Relaxed crystal structures

ThCoGa (P-62m), relaxed in r2SCAN:
{"group": "P-62m", "cell": {"a": 6.957, "c": 3.979}, "sites": [["Th", "3f", 0.4198, 0, 0], ["Co", "1a", 0, 0, 0], ["Co", "2d", "1/3", "2/3", 0.5], ["Ga", "3g", 0.7715, 0, 0.5]]}

LiMgGa (Cmcm), relaxed in r2SCAN:
{"group": "Cmcm", "cell": {"a": 4.453, "b": 10.829, "c": 4.338}, "sites": [["Ga", "4c", 0, 0.0774, 0.25], ["Li", "4c", 0, 0.4343, 0.25], ["Mg", "4c", 0, 0.7468, 0.25]]}

LiZnGa (P-6m2), relaxed in r2SCAN:
{"group": "P-6m2", "cell": {"a": 4.333, "c": 2.871}, "sites": [["Li", "1a", 0, 0, 0], ["Zn", "1d", "1/3", "2/3", 0.5], ["Ga", "1f", "2/3", "1/3", 0.5]]}

LiCdGa (P-6m2), relaxed in r2SCAN:
{"group": "P-6m2", "cell": {"a": 4.618, "c": 3.024}, "sites": [["Li", "1a", 0, 0, 0], ["Cd", "1d", "1/3", "2/3", 0.5], ["Ga", "1f", "2/3", "1/3", 0.5]]}

LiMgGa (P3m1), relaxed in r2SCAN:
{"group": "P3m1", "cell": {"a": 4.527, "c": 2.962}, "sites": [["Li", "1a", 0, 0, 0], ["Mg", "1b", "1/3", "2/3", 0.4175], ["Ga", "1c", "2/3", "1/3", 0.8321]]}

LiMgGa (P-62m), relaxed in r2SCAN:
{"group": "P-62m", "cell": {"a": 7.769, "c": 3.047}, "sites": [["Mg", "3f", 0.3679, 0, 0], ["Ga", "1a", 0, 0, 0], ["Ga", "2d", "1/3", "2/3", 0.5], ["Li", "3g", 0.7088, 0, 0.5]]}

LiMgGa (P-62m), relaxed in PBE:
{"group": "P-62m", "cell": {"a": 7.829, "c": 3.078}, "sites": [["Mg", "3f", 0.3674, 0, 0], ["Ga", "1a", 0, 0, 0], ["Ga", "2d", "1/3", "2/3", 0.5], ["Li", "3g", 0.7077, 0, 0.5]]}

LiGaAl (Cmcm), relaxed in PBE:
{"group": "Cmcm", "cell": {"a": 4.033, "b": 12.018, "c": 4.042}, "sites": [["Ga", "4c", 0, 0.0905, 0.25], ["Li", "4c", 0, 0.4191, 0.25], ["Al", "4c", 0, 0.7462, 0.25]]}

LiGaAl (Cmcm), relaxed in r2SCAN:
{"group": "Cmcm", "cell": {"a": 4.028, "b": 11.679, "c": 4.045}, "sites": [["Ga", "4c", 0, 0.0923, 0.25], ["Li", "4c", 0, 0.4217, 0.25], ["Al", "4c", 0, 0.7448, 0.25]]}

LiInGa (Cmcm), relaxed in r2SCAN:
{"group": "Cmcm", "cell": {"a": 4.267, "b": 12.419, "c": 4.355}, "sites": [["In", "4c", 0, 0.0904, 0.25], ["Li", "4c", 0, 0.4064, 0.25], ["Ga", "4c", 0, 0.7466, 0.25]]}

LiZnGa (Cmcm), relaxed in r2SCAN:
{"group": "Cmcm", "cell": {"a": 4.056, "b": 10.91, "c": 4.032}, "sites": [["Ga", "4c", 0, 0.0918, 0.25], ["Li", "4c", 0, 0.4165, 0.25], ["Zn", "4c", 0, 0.7411, 0.25]]}

LiZnGa (Cmcm), relaxed in r2SCAN:
{"group": "Cmcm", "cell": {"a": 3.901, "b": 11.688, "c": 3.921}, "sites": [["Zn", "4c", 0, 0.0843, 0.25], ["Li", "4c", 0, 0.417, 0.25], ["Ga", "4c", 0, 0.7433, 0.25]]}
